Relaxed point defects in Sr4Ti3O10 (I4/mmm)

Each is one defect in a periodic cell, named by the atoms that it adds and removes. Nearby atoms may have rearranged, and its site needn't be the most stable one. Unless it was free, the lattice is the bulk crystal's, which may come from another functional.

One interstitial Be atom (BeO50Sr20Ti15, net moment 1.2 μB), relaxed in r2SCAN with the lattice free:
86
Lattice="7.8817 3.9122 0 3.9422 -7.8268 0 -5.9093 -17.6085 -14.0893" pbc="T T T"
O -3.935 -17.653 -14.077
O 0.01 -17.582 -14.077
O 3.948 -21.529 -14.035
O 3.951 -17.621 -14.035
O -1.944 -23.544 -13.874
O 1.96 -19.519 -13.874
Sr -0.387 -15.663 -12.294
Sr 4.343 -15.661 -12.294
Sr 0.006 -19.582 -12.172
Sr 3.949 -19.575 -12.17
Sr -3.932 -15.654 -12.172
O -1.895 -21.461 -12.127
O -1.963 -17.618 -12.132
O 1.964 -17.05 -12.056
O 1.992 -14.273 -12.056
O -2.03 -13.775 -12.127
Be 1.978 -15.662 -11.447
O 1.964 -19.553 -10.319
O 1.992 -11.77 -10.319
O 3.938 -17.652 -10.173
O -1.952 -15.66 -10.152
O 5.908 -15.663 -10.152
Ti -1.969 -13.712 -10.158
O 0.019 -13.671 -10.173
Ti 1.983 -9.784 -10.158
O 0.016 -17.64 -10.134
O 3.94 -13.684 -10.134
Ti 5.919 -13.706 -10.117
O 3.948 -9.792 -10.132
Ti 1.972 -17.711 -10.018
Ti 1.985 -13.613 -10.018
O 1.978 -15.662 -9.929
Sr -0.053 -15.65 -8.394
Sr 4.009 -15.673 -8.394
Sr 0.007 -11.748 -8.365
Sr 3.971 -11.706 -8.38
Sr 3.925 -7.878 -8.38
O 5.919 -13.706 -8.167
O 1.963 -9.851 -8.199
O 5.933 -9.733 -8.199
O 1.969 -13.568 -8.149
O -1.955 -9.928 -8.149
O 0.007 -11.748 -5.891
O 3.963 -11.671 -5.9
O 7.903 -11.711 -5.917
O -0.007 -7.873 -5.917
O 3.933 -7.913 -5.9
Sr 1.962 -13.703 -5.669
Sr 1.979 -9.8 -5.688
Sr 5.917 -9.784 -5.688
Sr 1.977 -5.879 -5.689
Sr 5.934 -5.881 -5.669
Ti 3.951 -11.747 -3.979
Ti 0.006 -7.822 -3.981
Ti 3.945 -7.837 -3.979
Ti 7.889 -7.836 -3.969
O 0.006 -5.875 -4.003
O 3.948 -5.882 -4.003
Ti 3.948 -3.935 -3.981
O 1.981 -11.744 -3.913
O 7.895 -9.802 -3.88
O 1.974 -7.836 -3.919
O 5.915 -7.84 -3.913
O 7.883 -5.87 -3.88
O 1.98 -3.921 -3.919
O 5.918 -3.923 -3.895
O 3.948 -9.792 -3.808
O 7.889 -7.836 -1.966
Sr 1.977 -5.879 -1.97
Sr 5.927 -5.88 -1.963
Sr 9.825 -5.858 -1.986
Sr 2.011 -1.987 -1.986
Sr 5.909 -1.965 -1.963
O 3.933 -7.676 -1.941
O 0.021 -4.082 -1.941
O 3.921 -4.049 -1.938
O 7.915 -3.796 -1.938
O 7.887 1.947 -0.313
Ti 3.946 -7.896 -0.082
O 7.848 -5.867 -0.066
O 3.987 -1.978 -0.066
Ti 3.947 -0.009 -0.087
Ti 7.889 0.05 -0.082
Ti 3.972 -3.986 -0.032
O 5.918 -3.923 -0.046
Ti 7.863 -3.859 -0.032
